Relaxed crystal structures

Sm (Fm-3m), relaxed in r2SCAN:
{"group": "Fm-3m", "cell": {"a": 5.136}, "sites": [["Sm", "4a", 0, 0, 0]]}

BaSm63 (Fm-3m), relaxed in r2SCAN:
{"group": "Fm-3m", "cell": {"a": 20.613}, "sites": [["Ba", "4a", 0, 0, 0], ["Sm", "4b", 0.5, 0.5, 0.5], ["Sm", "8c", 0.25, 0.25, 0.25], ["Sm", "24d", 0, 0.25, 0.25], ["Sm", "24e", 0.2492, 0, 0], ["Sm", "48h", 0, 0.1286, 0.1286], ["Sm", "48i", 0.5, 0.1249, 0.1249], ["Sm", "96k", 0.125, 0.125, 0.2504]]}

CsSm63 (Fm-3m), relaxed in r2SCAN:
{"group": "Fm-3m", "cell": {"a": 20.623}, "sites": [["Cs", "4a", 0, 0, 0], ["Sm", "4b", 0.5, 0.5, 0.5], ["Sm", "8c", 0.25, 0.25, 0.25], ["Sm", "24d", 0, 0.25, 0.25], ["Sm", "24e", 0.2499, 0, 0], ["Sm", "48h", 0, 0.1298, 0.1298], ["Sm", "48i", 0.5, 0.1249, 0.1249], ["Sm", "96k", 0.1249, 0.1249, 0.2504]]}

RaSm63 (Fm-3m), relaxed in r2SCAN:
{"group": "Fm-3m", "cell": {"a": 20.624}, "sites": [["Ra", "4a", 0, 0, 0], ["Sm", "4b", 0.5, 0.5, 0.5], ["Sm", "8c", 0.25, 0.25, 0.25], ["Sm", "24d", 0, 0.25, 0.25], ["Sm", "24e", 0.2494, 0, 0], ["Sm", "48h", 0, 0.129, 0.129], ["Sm", "48i", 0.5, 0.1249, 0.1249], ["Sm", "96k", 0.125, 0.125, 0.2505]]}

RaSm50 (I4/m), no spin, relaxed in r2SCAN:
{"group": "I4/m", "cell": {"a": 15.014, "c": 15.491}, "sites": [["Ra", "2a", 0, 0, 0], ["Sm", "4e", 0, 0, 0.3329], ["Sm", "8h", 0.2422, 0.0605, 0], ["Sm", "8h", 0.2935, 0.8244, 0], ["Sm", "8h", 0.4719, 0.1175, 0], ["Sm", "8h", 0.4122, 0.353, 0], ["Sm", "16i", 0.1514, 0.9096, 0.172], ["Sm", "16i", 0.3825, 0.97, 0.1671], ["Sm", "16i", 0.3237, 0.2057, 0.1657], ["Sm", "16i", 0.4406, 0.7354, 0.1656]]}

KSm63 (Fm-3m), relaxed in r2SCAN:
{"group": "Fm-3m", "cell": {"a": 20.608}, "sites": [["K", "4a", 0, 0, 0], ["Sm", "4b", 0.5, 0.5, 0.5], ["Sm", "8c", 0.25, 0.25, 0.25], ["Sm", "24d", 0, 0.25, 0.25], ["Sm", "24e", 0.2487, 0, 0], ["Sm", "48h", 0, 0.1291, 0.1291], ["Sm", "48i", 0.5, 0.1247, 0.1247], ["Sm", "96k", 0.125, 0.125, 0.2501]]}

NaSm63 (Fm-3m), no spin, relaxed in r2SCAN:
{"group": "Fm-3m", "cell": {"a": 20.56}, "sites": [["Na", "4a", 0, 0, 0], ["Sm", "4b", 0.5, 0.5, 0.5], ["Sm", "8c", 0.25, 0.25, 0.25], ["Sm", "24d", 0, 0.25, 0.25], ["Sm", "24e", 0.249, 0, 0], ["Sm", "48h", 0, 0.1269, 0.1269], ["Sm", "48i", 0.5, 0.1245, 0.1245], ["Sm", "96k", 0.1249, 0.1249, 0.2497]]}

FrSm63 (Fm-3m), relaxed in r2SCAN:
{"group": "Fm-3m", "cell": {"a": 20.626}, "sites": [["Fr", "4a", 0, 0, 0], ["Sm", "4b", 0.5, 0.5, 0.5], ["Sm", "8c", 0.25, 0.25, 0.25], ["Sm", "24d", 0, 0.25, 0.25], ["Sm", "24e", 0.2503, 0, 0], ["Sm", "48h", 0, 0.1299, 0.1299], ["Sm", "48i", 0.5, 0.1249, 0.1249], ["Sm", "96k", 0.1249, 0.1249, 0.2504]]}

FrSm63 (Fm-3m), relaxed in PBEsol:
{"group": "Fm-3m", "cell": {"a": 20.158}, "sites": [["Fr", "4a", 0, 0, 0], ["Sm", "4b", 0.5, 0.5, 0.5], ["Sm", "8c", 0.25, 0.25, 0.25], ["Sm", "24d", 0, 0.25, 0.25], ["Sm", "24e", 0.2507, 0, 0], ["Sm", "48h", 0, 0.1288, 0.1288], ["Sm", "48i", 0.5, 0.1252, 0.1252], ["Sm", "96k", 0.125, 0.125, 0.2502]]}
